Relaxed structures: Fm-3m Au(111) on R3m InGaZnO4(11-20)

14 cells of Au(111) on 2 of InGaZnO4(11-20), with [01-1] along [1-100]; the film is strained by −0.5% and −3.5% in the plane and +2.8% along its normal. The learned potential PET-MAD placed the film on the substrate, for up to three pairs of terminations. DFT then relaxed up to 6 Å on each side of the interface, with the rest of the substrate held and the rest of the film rigid, and the same atoms of each slab alone.

The interface (Au70Ga22In22O88Zn22), relaxed in r2SCAN+rVV10:
224
Lattice="5.7329 0 0 -1.911 17.1474 0 0 0 43.2" pbc="T T F"
O 3.889 4.18 7.166
O 3.836 7.833 7.196
O 0.067 12.754 7.166
O 0.014 16.407 7.196
O 0.313 2.14 7.276
O 1.783 5.733 7.309
O 2.224 10.713 7.276
O 3.694 14.306 7.309
In 1.935 3.436 7.424
Ga 3.629 6.018 7.437
In 3.846 12.01 7.424
Ga -0.193 14.592 7.437
Zn 0.366 0.28 7.535
Zn 2.277 8.854 7.535
O 2.913 2 8.836
In 4.801 3.05 8.837
O 1.027 8.067 8.804
Zn -0.905 8.566 8.818
O -0.908 10.573 8.836
In 0.979 11.623 8.837
O 2.938 16.641 8.804
Zn 1.006 17.14 8.818
Ga 0.924 6.088 8.918
Ga 2.835 14.662 8.918
O 4.77 6.097 8.981
O 0.949 14.671 8.981
O 0.88 4.138 9.15
O 2.791 12.712 9.15
O 3.869 8.072 10.53
O 0.047 16.645 10.53
O -0.022 1.939 10.566
In 1.912 2.963 10.593
O 3.788 4.095 10.56
Ga 3.816 6.053 10.597
O 1.916 6.177 10.575
Zn 1.932 8.552 10.586
O 1.889 10.513 10.566
In 3.823 11.536 10.593
O -0.034 12.669 10.56
Ga -0.006 14.627 10.597
O 3.827 14.751 10.575
Zn -1.89 17.125 10.586
Zn 2.867 0.006 12.223
O 2.867 1.974 12.223
In 4.777 3.033 12.223
O 0.956 4.107 12.223
Ga 0.956 6.055 12.223
O 4.777 6.074 12.223
O 0.956 8.024 12.223
Zn -0.956 8.58 12.223
O -0.956 10.547 12.223
In 0.956 11.607 12.223
O 2.867 12.68 12.223
O 0.955 14.647 12.223
Ga 2.867 14.629 12.223
O 2.867 16.597 12.223
Zn 0 0.006 13.878
O 0 1.974 13.878
In 1.911 3.033 13.878
O 3.822 4.107 13.878
O 1.911 6.074 13.878
Ga 3.822 6.055 13.878
O 3.822 8.024 13.878
Zn 1.911 8.58 13.878
O 1.911 10.547 13.878
In 3.822 11.607 13.878
O 0 12.68 13.878
Ga 0 14.629 13.878
O 3.822 14.647 13.878
O 0 16.597 13.878
Zn 2.867 0.006 15.533
O 2.867 1.974 15.533
In 4.777 3.033 15.533
O 0.956 4.107 15.533
Ga 0.956 6.055 15.533
O 4.777 6.074 15.533
O 0.956 8.024 15.533
Zn -0.956 8.58 15.533
O -0.956 10.547 15.533
In 0.956 11.607 15.533
O 2.867 12.68 15.533
O 0.955 14.647 15.533
Ga 2.867 14.629 15.533
O 2.867 16.597 15.533
Zn 0 0.006 17.188
O 0 1.974 17.188
In 1.911 3.033 17.188
O 3.822 4.107 17.188
O 1.911 6.074 17.188
Ga 3.822 6.055 17.188
O 3.822 8.024 17.188
Zn 1.911 8.58 17.188
O 1.911 10.547 17.188
In 3.822 11.607 17.188
O 0 12.68 17.188
Ga 0 14.629 17.188
O 3.822 14.647 17.188
O 0 16.597 17.188
Zn 2.867 0.006 18.842
O 2.867 1.974 18.842
In 4.777 3.033 18.842
O 0.956 4.107 18.842
Ga 0.956 6.055 18.842
O 4.777 6.074 18.842
O 0.956 8.024 18.842
Zn -0.956 8.58 18.842
O -0.956 10.547 18.842
In 0.956 11.607 18.842
O 2.867 12.68 18.842
O 0.955 14.647 18.842
Ga 2.867 14.629 18.842
O 2.867 16.597 18.842
Zn 1.935 8.639 20.442
Zn 0.02 0.047 20.453
O 0.026 2.004 20.5
In 1.928 3.052 20.5
O 3.833 4.08 20.504
O 1.919 6.031 20.469
Ga 3.811 6.041 20.456
O 3.812 8.03 20.491
O 1.928 10.591 20.498
In 3.829 11.635 20.505
O 0.006 12.662 20.513
Ga -0.01 14.618 20.481
O 3.818 14.612 20.492
O -0.003 16.601 20.504
O 4.803 6.054 22.044
O 0.951 8.053 22.036
Ga 0.951 6.075 22.114
Zn -0.926 8.581 22.136
O 0.965 14.633 22.1
O 2.853 16.635 22.061
Zn 2.886 0.026 22.158
O 2.902 1.991 22.191
In 4.817 3.024 22.21
O 0.982 4.115 22.192
O -0.942 10.544 22.179
In 0.968 11.592 22.221
O 2.874 12.681 22.22
Ga 2.857 14.641 22.155
Ga 3.743 6.05 23.619
Zn 2.068 8.436 23.617
Zn -1.787 17.063 23.636
O 0.152 1.869 23.707
O 1.889 6.271 23.705
O 2.017 10.372 23.664
Ga -0.062 14.621 23.703
O 3.815 14.873 23.736
In 1.943 3.065 23.784
O 3.818 4.19 23.763
O 4.003 7.905 23.826
In 3.808 11.55 23.791
O -0.072 12.724 23.783
O 0.141 16.528 23.84
Au 1.407 4.849 26.146
Au 1.319 9.751 26.115
Au 0.017 2.413 26.161
Au 4.304 4.904 26.216
Au -0.064 7.33 26.172
Au 4.205 9.783 26.153
Au -0.148 12.206 26.231
Au 2.686 12.225 26.246
Au 1.166 14.652 26.177
Au -0.313 17.103 26.191
Au 2.525 17.111 26.161
Au 2.914 2.407 26.271
Au 2.784 7.334 26.316
Au 3.994 14.678 26.252
Au 0.16 0.771 28.606
Au 4.387 3.214 28.645
Au 0.002 5.68 28.629
Au 1.358 8.145 28.645
Au -0.112 10.577 28.62
Au -0.267 15.475 28.64
Au 3.017 0.769 28.657
Au 1.494 3.233 28.652
Au 2.871 5.666 28.663
Au 4.239 8.138 28.664
Au 2.746 10.568 28.652
Au 1.248 13.022 28.655
Au 4.118 13.027 28.67
Au 2.6 15.477 28.663
Au 1.576 1.575 31.067
Au 4.443 1.575 31.067
Au 0.075 4.025 31.067
Au 2.941 4.025 31.067
Au 1.44 6.474 31.067
Au 4.306 6.474 31.067
Au -0.062 8.924 31.067
Au 2.805 8.924 31.067
Au 1.303 11.373 31.067
Au 4.17 11.373 31.067
Au -0.198 13.823 31.067
Au 2.668 13.823 31.067
Au -1.7 16.273 31.067
Au 1.167 16.273 31.067
Au 0.124 2.386 33.51
Au 2.99 2.386 33.51
Au 1.489 4.836 33.51
Au 4.355 4.836 33.51
Au -0.013 7.286 33.51
Au 2.854 7.286 33.51
Au 1.353 9.735 33.51
Au 4.219 9.735 33.51
Au -0.149 12.185 33.51
Au 2.717 12.185 33.51
Au 1.216 14.634 33.51
Au 4.082 14.634 33.51
Au -0.285 17.084 33.51
Au 2.581 17.084 33.51
Au 0.175 0.755 36.018
Au 3.041 0.755 36.018
Au 1.54 3.205 36.018
Au 4.406 3.205 36.018
Au 0.038 5.654 36.018
Au 2.905 5.654 36.018
Au 1.403 8.104 36.018
Au 4.269 8.104 36.018
Au -0.098 10.554 36.018
Au 2.768 10.554 36.018
Au 1.267 13.003 36.018
Au 4.133 13.003 36.018
Au -0.235 15.453 36.018
Au 2.632 15.453 36.018

The strained slab of Fm-3m Au(111) alone (Au70), relaxed in r2SCAN+rVV10:
70
Lattice="5.7329 0 0 -1.911 17.1474 0 0 0 23.04" pbc="T T F"
Au 0.073 2.428 6.645
Au 2.94 2.428 6.645
Au 1.438 4.877 6.645
Au 4.304 4.877 6.645
Au -0.063 7.327 6.645
Au 2.803 7.327 6.645
Au 1.302 9.777 6.645
Au 4.168 9.776 6.645
Au -0.199 12.226 6.645
Au 2.667 12.226 6.645
Au 1.166 14.676 6.645
Au 4.033 14.676 6.646
Au -0.336 17.125 6.646
Au 2.531 17.125 6.646
Au 0.141 0.796 9.106
Au 3.007 0.796 9.106
Au 1.506 3.245 9.106
Au 4.372 3.245 9.106
Au 0.005 5.695 9.106
Au 2.871 5.695 9.106
Au 1.37 8.144 9.106
Au 4.236 8.144 9.106
Au -0.132 10.594 9.106
Au 2.735 10.594 9.106
Au 1.233 13.043 9.106
Au 4.099 13.044 9.107
Au -0.269 15.493 9.106
Au 2.598 15.493 9.106
Au 1.571 1.595 11.523
Au 4.437 1.595 11.523
Au 0.069 4.044 11.523
Au 2.936 4.044 11.523
Au 1.434 6.494 11.523
Au 4.301 6.494 11.523
Au -0.067 8.943 11.523
Au 2.799 8.943 11.523
Au 1.298 11.393 11.523
Au 4.164 11.393 11.523
Au -0.204 13.843 11.523
Au 2.663 13.843 11.523
Au -1.705 16.292 11.523
Au 1.161 16.292 11.523
Au 0.118 2.406 13.966
Au 2.985 2.406 13.966
Au 1.483 4.856 13.966
Au 4.35 4.856 13.966
Au -0.018 7.305 13.966
Au 2.848 7.305 13.966
Au 1.347 9.755 13.966
Au 4.213 9.755 13.966
Au -0.155 12.204 13.966
Au 2.712 12.204 13.966
Au 1.21 14.654 13.966
Au 4.077 14.654 13.966
Au -0.291 17.104 13.966
Au 2.575 17.104 13.966
Au 0.169 0.775 16.474
Au 3.035 0.775 16.474
Au 1.534 3.224 16.474
Au 4.4 3.224 16.474
Au 0.032 5.674 16.474
Au 2.899 5.674 16.474
Au 1.397 8.124 16.474
Au 4.264 8.124 16.474
Au -0.104 10.573 16.474
Au 2.762 10.573 16.474
Au 1.261 13.023 16.474
Au 4.127 13.023 16.474
Au -0.241 15.473 16.474
Au 2.626 15.473 16.474
